Relaxed structures from a DFT study of Fe on Ga's site at the coherent twin boundary on (111) in GaAs (F-43m); a rotation twin

They can include metastable forms, forms that only their symmetry keeps from distorting, and reference structures, such as a clean host or a free molecule. Many lattices were held, and may come from another functional. Learned potentials proposed many of the starting structures, and made any amorphous part.

A periodic cell with the fault and a point defect at one site (120 As, 1 Fe and 119 Ga atoms, net moment 5 μB), relaxed in r2SCAN:
240
Lattice="12.0318 -6.9465 0 0 13.8931 0 0 0 32.7749" pbc="T T T"
As 10.025 -3.472 2.44
As 0.003 0.002 2.441
As 4.011 0.022 2.448
As 8.018 0.002 2.441
As 12.03 0 2.44
As 2.03 3.46 2.45
As 10.028 3.475 2.44
As 4.011 6.944 2.441
As 8.023 6.947 2.44
As 2.006 10.418 2.44
As 6.016 10.418 2.44
As 5.991 3.459 2.451
Fe 4.01 2.309 3.25
Ga 8.022 -4.631 3.261
Ga 2.011 -1.157 3.256
Ga 6.011 -1.157 3.256
Ga 10.024 -1.156 3.259
Ga 0.005 2.321 3.255
Ga 8.017 2.321 3.255
Ga 2.004 5.783 3.255
Ga 6.018 5.783 3.255
Ga 10.03 5.791 3.259
Ga 0 9.262 3.261
Ga 4.011 9.26 3.259
As 8.022 -4.63 5.714
As 2.008 -1.154 5.711
As 6.015 -1.154 5.711
As 10.026 -1.157 5.712
As 0.004 2.317 5.711
As 4.011 2.316 5.675
As 8.019 2.317 5.711
As 2.007 5.787 5.711
As 6.015 5.787 5.711
As 10.027 5.79 5.713
As 0.001 9.263 5.714
As 4.011 9.263 5.713
Ga 10.03 -5.787 6.535
Ga 4.012 -2.314 6.536
Ga 8.02 -2.313 6.535
Ga 2.013 1.163 6.535
Ga 6.009 1.163 6.535
Ga 10.025 1.16 6.535
Ga 0.001 4.632 6.535
Ga 4.012 4.624 6.535
Ga 8.021 4.632 6.535
Ga 2.007 8.103 6.535
Ga 6.016 8.103 6.536
Ga 0.003 11.581 6.535
As 10.027 -5.788 9.004
As 4.011 -2.316 9.005
As 8.021 -2.315 9.005
As 2.006 1.159 9.006
As 6.015 1.159 9.006
As 10.026 1.159 9.004
As -0.001 4.632 9.005
As 4.011 4.631 9.006
As 8.022 4.632 9.005
As 2.005 8.104 9.005
As 6.016 8.104 9.005
As 0.001 11.578 9.005
Ga 8.021 -4.631 9.825
Ga 2.006 -1.158 9.825
Ga 6.015 -1.158 9.825
Ga 10.025 -1.157 9.825
Ga 0 2.316 9.825
Ga 4.01 2.316 9.827
Ga 8.021 2.317 9.825
Ga 2.004 5.789 9.825
Ga 6.017 5.788 9.825
Ga 10.027 5.79 9.825
Ga 0 9.262 9.825
Ga 4.01 9.261 9.825
As 8.022 -4.631 12.279
As 2.006 -1.157 12.28
As 6.016 -1.157 12.28
As 10.027 -1.157 12.279
As 0.001 2.316 12.28
As 4.011 2.316 12.281
As 8.021 2.316 12.28
As 2.006 5.789 12.28
As 6.016 5.789 12.28
As 10.027 5.789 12.279
As 0 9.262 12.279
As 4.011 9.262 12.279
Ga 6.016 -3.474 13.098
Ga 10.027 -3.473 13.097
Ga 0 0 13.098
Ga 4.011 0 13.098
Ga 8.021 0 13.098
Ga 2.005 3.473 13.098
Ga 6.016 3.473 13.099
Ga 10.027 3.473 13.097
Ga 0 6.946 13.098
Ga 4.011 6.946 13.098
Ga 8.021 6.946 13.097
Ga 2.005 10.42 13.097
As 6.016 -3.473 15.554
As 10.027 -3.473 15.553
As 0 0 15.554
As 4.011 0 15.554
As 8.021 0 15.554
As 2.005 3.473 15.554
As 6.016 3.473 15.555
As 10.027 3.473 15.553
As 0 6.946 15.554
As 4.011 6.946 15.554
As 8.021 6.946 15.553
As 2.005 10.42 15.553
Ga 10.026 -5.789 16.372
Ga 4.011 -2.316 16.372
Ga 8.021 -2.316 16.372
Ga 2.005 1.157 16.373
Ga 6.016 1.157 16.373
Ga 10.026 1.157 16.372
Ga 0 4.631 16.372
Ga 4.011 4.631 16.373
Ga 8.021 4.631 16.373
Ga 2.005 8.104 16.372
Ga 6.016 8.104 16.372
Ga 0 11.577 16.372
As 10.026 -5.789 18.828
As 4.01 -2.316 18.828
As 8.021 -2.316 18.828
As 2.005 1.157 18.829
As 6.016 1.157 18.828
As 10.026 1.157 18.828
As 0 4.63 18.828
As 4.01 4.631 18.829
As 8.021 4.631 18.828
As 2.005 8.104 18.828
As 6.016 8.104 18.828
As 0 11.577 18.828
Ga 8.021 -4.632 19.647
Ga 2.005 -1.158 19.647
Ga 6.016 -1.159 19.647
Ga 10.026 -1.158 19.647
Ga 0 2.315 19.647
Ga 4.011 2.315 19.647
Ga 8.021 2.315 19.647
Ga 2.005 5.788 19.647
Ga 6.016 5.788 19.647
Ga 10.026 5.788 19.647
Ga 0 9.261 19.647
Ga 4.011 9.261 19.647
As 8.021 -4.632 22.101
As 2.005 -1.158 22.101
As 6.016 -1.159 22.101
As 10.026 -1.158 22.101
As 0 2.315 22.101
As 4.011 2.315 22.101
As 8.021 2.315 22.101
As 2.005 5.788 22.101
As 6.016 5.788 22.101
As 10.026 5.788 22.101
As 0 9.261 22.101
As 4.011 9.261 22.101
Ga 6.015 -3.474 22.926
Ga 10.026 -3.474 22.925
Ga -0.001 -0.001 22.926
Ga 4.01 -0.001 22.925
Ga 8.021 -0.001 22.925
Ga 2.005 3.472 22.925
Ga 6.015 3.472 22.926
Ga 10.026 3.472 22.925
Ga -0.001 6.946 22.926
Ga 4.01 6.946 22.925
Ga 8.021 6.945 22.925
Ga 2.005 10.419 22.925
As 6.016 -3.474 25.394
As 10.027 -3.474 25.394
As 0 0 25.394
As 4.011 0 25.394
As 8.021 0 25.394
As 2.006 3.473 25.394
As 6.016 3.473 25.394
As 10.027 3.473 25.394
As 0 6.946 25.394
As 4.011 6.946 25.394
As 8.021 6.946 25.394
As 2.006 10.419 25.394
Ga 8.022 -4.631 26.214
Ga 2.006 -1.158 26.214
Ga 6.017 -1.158 26.214
Ga 10.027 -1.158 26.214
Ga 0.001 2.315 26.215
Ga 4.011 2.315 26.215
Ga 8.021 2.315 26.215
Ga 2.006 5.788 26.214
Ga 6.016 5.788 26.215
Ga 10.027 5.789 26.214
Ga 0.001 9.262 26.214
Ga 4.011 9.262 26.214
As 8.021 -4.631 28.668
As 2.006 -1.157 28.668
As 6.016 -1.157 28.669
As 10.026 -1.158 28.668
As 0 2.316 28.669
As 4.011 2.316 28.669
As 8.021 2.315 28.669
As 2.006 5.789 28.668
As 6.016 5.789 28.669
As 10.027 5.789 28.668
As 0 9.262 28.668
As 4.011 9.262 28.668
Ga 10.027 -5.788 29.486
Ga 4.011 -2.315 29.485
Ga 8.021 -2.315 29.486
Ga 2.006 1.158 29.488
Ga 6.016 1.159 29.488
Ga 10.027 1.158 29.486
Ga 0.001 4.632 29.485
Ga 4.011 4.631 29.488
Ga 8.021 4.631 29.486
Ga 2.005 8.105 29.486
Ga 6.017 8.105 29.486
Ga 0.001 11.578 29.486
As 10.027 -5.788 31.942
As 8.021 -2.314 31.942
As 12.031 -2.314 31.942
As 2.006 1.159 31.944
As 6.015 1.159 31.944
As 10.026 1.158 31.942
As 4.011 4.63 31.944
As 8.023 4.632 31.942
As 2.006 8.104 31.942
As 6.016 8.104 31.942
As 0.001 11.579 31.942
As 4.011 11.576 31.941
Ga 6.017 -3.473 32.76
Ga 10.026 -3.472 32.759
Ga 0.002 0.001 32.761
Ga 4.011 -0.002 32.764
Ga 8.02 0.002 32.761
Ga 2.004 3.475 32.766
Ga 6.018 3.475 32.767
Ga 10.028 3.474 32.76
Ga 0 6.948 32.76
Ga 4.011 6.946 32.761
Ga 8.022 6.948 32.76
Ga 2.006 10.42 32.76

A periodic cell with the fault and a point defect at one site (120 As, 1 Fe and 119 Ga atoms, net moment 5 μB), relaxed in r2SCAN:
240
Lattice="12.0318 -6.9465 0 0 13.8931 0 0 0 32.7749" pbc="T T T"
As 6.016 -3.472 2.441
As 10.028 -3.475 2.439
As 0.001 0.001 2.41
As 4.009 0.001 2.439
As 8.022 0.001 2.442
As 2.004 3.472 2.44
As 6.017 3.475 2.441
As 10.029 3.477 2.439
As 0.001 6.947 2.441
As 4.011 6.948 2.442
As 8.025 6.948 2.438
As 2.004 10.423 2.438
Ga 8.023 -4.63 3.257
Ga 2 -1.153 3.257
Ga 6.015 -1.156 3.258
Ga 10.028 -1.159 3.257
Ga 0.001 2.309 3.258
Ga 4.011 2.317 3.257
Ga 8.024 2.319 3.257
Ga 2.006 5.788 3.258
Ga 6.019 5.791 3.257
Ga 10.034 5.794 3.258
Ga 0.001 9.264 3.257
Ga 4.01 9.265 3.257
As 8.022 -4.63 5.712
As 2.006 -1.157 5.713
As 6.017 -1.157 5.712
As 10.027 -1.157 5.712
As 0.001 2.317 5.714
As 4.012 2.317 5.712
As 8.022 2.316 5.712
As 2.006 5.79 5.712
As 6.017 5.79 5.712
As 10.027 5.79 5.714
As 0.001 9.264 5.712
As 4.011 9.263 5.712
Ga 10.028 -5.788 6.536
Ga 4.013 -2.315 6.536
Ga 8.022 -2.315 6.536
Ga 2.007 1.159 6.536
Ga 6.017 1.159 6.536
Ga 10.028 1.159 6.536
Ga 0.001 4.634 6.536
Ga 4.012 4.632 6.536
Ga 8.021 4.632 6.536
Ga 2.006 8.106 6.536
Ga 6.017 8.106 6.536
Ga 0.001 11.579 6.537
As 10.027 -5.788 9.005
As 4.011 -2.315 9.005
As 8.022 -2.315 9.005
As 2.006 1.158 9.005
As 6.017 1.158 9.005
As 10.027 1.158 9.005
As 0.001 4.631 9.005
As 4.011 4.632 9.005
As 8.022 4.632 9.005
As 2.006 8.105 9.005
As 6.016 8.105 9.005
As 0.001 11.578 9.006
Ga 8.021 -4.631 9.826
Ga 2.006 -1.157 9.826
Ga 6.016 -1.157 9.826
Ga 10.027 -1.158 9.826
Ga 0 2.316 9.826
Ga 4.011 2.316 9.826
Ga 8.022 2.316 9.826
Ga 2.006 5.789 9.826
Ga 6.016 5.789 9.826
Ga 10.027 5.789 9.826
Ga 0 9.262 9.826
Ga 4.011 9.262 9.826
As 8.022 -4.631 12.28
As 2.006 -1.157 12.28
As 6.016 -1.158 12.28
As 10.027 -1.158 12.28
As 0.001 2.316 12.28
As 4.011 2.316 12.28
As 8.022 2.316 12.28
As 2.006 5.789 12.28
As 6.016 5.789 12.28
As 10.027 5.789 12.28
As 0.001 9.262 12.28
As 4.011 9.262 12.28
Ga 6.016 -3.473 13.098
Ga 10.027 -3.473 13.098
Ga 0 0 13.098
Ga 4.011 0 13.098
Ga 8.021 0 13.098
Ga 2.005 3.473 13.098
Ga 6.016 3.473 13.098
Ga 10.027 3.473 13.098
Ga 0 6.946 13.098
Ga 4.011 6.947 13.098
Ga 8.021 6.947 13.098
Ga 2.005 10.42 13.098
As 6.016 -3.474 15.554
As 10.026 -3.474 15.554
As 0 0 15.554
As 4.011 0 15.554
As 8.021 0 15.554
As 2.006 3.473 15.554
As 6.016 3.473 15.554
As 10.027 3.473 15.554
As 0 6.946 15.554
As 4.011 6.946 15.554
As 8.021 6.946 15.554
As 2.005 10.419 15.554
Ga 10.026 -5.789 16.373
Ga 4.01 -2.316 16.373
Ga 8.021 -2.316 16.373
Ga 2.005 1.157 16.373
Ga 6.016 1.157 16.373
Ga 10.026 1.157 16.373
Ga 0 4.63 16.373
Ga 4.01 4.631 16.373
Ga 8.021 4.631 16.373
Ga 2.005 8.104 16.373
Ga 6.016 8.104 16.373
Ga 0 11.577 16.373
As 10.026 -5.789 18.829
As 4.01 -2.316 18.829
As 8.021 -2.316 18.829
As 2.005 1.157 18.828
As 6.016 1.157 18.829
As 10.026 1.157 18.829
As 0 4.63 18.828
As 4.01 4.631 18.829
As 8.021 4.63 18.829
As 2.005 8.104 18.828
As 6.016 8.104 18.829
As 0 11.577 18.829
Ga 8.021 -4.632 19.647
Ga 2.004 -1.158 19.647
Ga 6.015 -1.159 19.647
Ga 10.026 -1.159 19.647
Ga 0 2.314 19.647
Ga 4.01 2.315 19.647
Ga 8.02 2.315 19.647
Ga 2.005 5.788 19.647
Ga 6.015 5.788 19.647
Ga 10.026 5.788 19.647
Ga -0.001 9.261 19.647
Ga 4.01 9.261 19.647
As 8.021 -4.632 22.101
As 2.004 -1.158 22.101
As 6.015 -1.159 22.101
As 10.026 -1.159 22.101
As 0 2.314 22.101
As 4.01 2.315 22.101
As 8.021 2.315 22.101
As 2.005 5.788 22.101
As 6.016 5.788 22.102
As 10.027 5.788 22.101
As 0 9.261 22.101
As 4.01 9.261 22.101
Ga 10.026 -3.475 22.926
Ga 4.009 -0.001 22.925
Ga 8.02 -0.001 22.925
Ga 2.004 3.472 22.925
Ga 6.015 3.472 22.926
Ga 10.026 3.472 22.925
Ga -0.001 6.945 22.926
Ga 4.01 6.945 22.925
Ga 8.021 6.945 22.925
Ga 2.004 10.419 22.925
Ga 6.015 10.419 22.925
Ga -0.001 13.892 22.927
As 6.016 -3.474 25.394
As 10.027 -3.474 25.395
As 0 -0.001 25.395
As 4.01 -0.001 25.394
As 8.021 -0.001 25.394
As 2.005 3.473 25.394
As 6.016 3.473 25.395
As 10.026 3.473 25.394
As 0 6.946 25.395
As 4.01 6.946 25.394
As 8.022 6.945 25.395
As 2.005 10.42 25.394
Ga 8.022 -4.632 26.213
Ga 2.005 -1.158 26.217
Ga 6.016 -1.158 26.214
Ga 10.027 -1.158 26.215
Ga 0.001 2.314 26.217
Ga 4.01 2.315 26.214
Ga 8.021 2.315 26.215
Ga 2.006 5.788 26.215
Ga 6.016 5.789 26.215
Ga 10.027 5.788 26.217
Ga 0 9.262 26.213
Ga 4.011 9.262 26.215
As 8.02 -4.631 28.667
As 2.004 -1.158 28.671
As 6.015 -1.158 28.668
As 10.026 -1.159 28.668
As 0 2.313 28.672
As 4.012 2.316 28.668
As 8.021 2.316 28.669
As 2.005 5.788 28.669
As 6.016 5.788 28.668
As 10.027 5.789 28.671
As 0 9.26 28.668
As 4.01 9.262 28.668
Ga 10.024 -5.788 29.493
Ga 4.01 -2.315 29.487
Ga 8.021 -2.316 29.486
Ga 2.007 1.158 29.493
Ga 6.017 1.158 29.486
Ga 10.027 1.157 29.486
Ga 0 4.63 29.487
Ga 4.011 4.631 29.486
Ga 8.022 4.632 29.487
Ga 2.005 8.104 29.486
Ga 6.015 8.104 29.486
Ga 0 11.575 29.492
As 4.008 -2.313 31.943
As 8.019 -2.314 31.941
As 6.017 1.159 31.941
As 10.027 1.156 31.941
As 0.001 4.628 31.942
As 4.013 4.632 31.941
As 8.024 4.633 31.943
As 2.005 8.103 31.941
As 6.014 8.106 31.941
As 10.05 -5.802 31.951
As 1.982 1.145 31.952
As 0 11.605 31.951
Ga 6.014 -3.472 32.76
Ga 10.025 -3.478 32.756
Fe 0.001 0.001 32.759
Ga 4.007 0.005 32.757
Ga 8.022 0 32.762
Ga 2.008 3.468 32.758
Ga 6.018 3.474 32.761
Ga 10.033 3.475 32.757
Ga 0.001 6.945 32.76
Ga 4.011 6.947 32.762
Ga 8.026 6.952 32.756
Ga 1.999 10.422 32.756
